Relaxed structures: Bi2Se3 on CdI2

In the stack, the two sheets are strained by up to about 3% to share a cell.

The stack (Bi14Cd7I14Se21), relaxed in r2SCAN+rVV10:
56
Lattice="11.0912 0 0 -5.5456 9.6052 0 0 0 28.0508" pbc="T T F"
I 4.756 0.915 6.974
I 0.789 2.29 6.97
I 7.922 3.661 6.974
I 3.959 5.028 6.972
I 0.002 6.404 6.971
I -3.959 7.776 6.969
I 3.168 9.146 6.971
Cd -0.001 0.002 8.719
Cd 7.128 1.37 8.73
Cd 3.169 2.749 8.727
Cd -0.791 4.118 8.727
Cd 6.34 5.486 8.725
Cd 2.373 6.859 8.725
Cd -1.582 8.231 8.724
I 2.369 0.473 10.461
I 9.492 1.821 10.48
I 5.549 3.202 10.5
I 1.579 4.573 10.498
I -2.365 5.955 10.486
I 4.765 7.304 10.461
I 0.793 8.689 10.496
Se 6.652 1.088 14.068
Se -0.468 2.465 14.083
Se 3.478 3.828 14.068
Se 7.429 5.198 14.077
Se 0.309 6.57 14.065
Se 4.262 7.956 14.098
Se -2.853 9.303 14.097
Bi 0.309 0.172 15.624
Bi 4.275 1.546 15.612
Bi 8.229 2.915 15.611
Bi 1.103 4.288 15.608
Bi 5.063 5.653 15.615
Bi -2.064 7.029 15.614
Bi 1.891 8.404 15.611
Se 9.025 0.628 17.548
Se 1.897 1.999 17.548
Se 5.856 3.371 17.544
Se 6.647 7.488 17.547
Se -0.484 8.86 17.548
Se -1.274 4.741 17.551
Se 2.686 6.118 17.552
Bi 6.648 1.083 19.485
Bi -0.483 2.457 19.482
Bi 3.477 3.831 19.484
Bi 7.442 5.203 19.484
Bi 0.31 6.573 19.481
Bi 4.271 7.944 19.482
Bi -2.859 9.318 19.482
Se 0.31 0.17 21.016
Se 4.273 1.541 21.015
Se 8.232 2.915 21.015
Se 1.103 4.285 21.015
Se 5.062 5.66 21.015
Se -2.068 7.031 21.016
Se 1.894 8.405 21.015
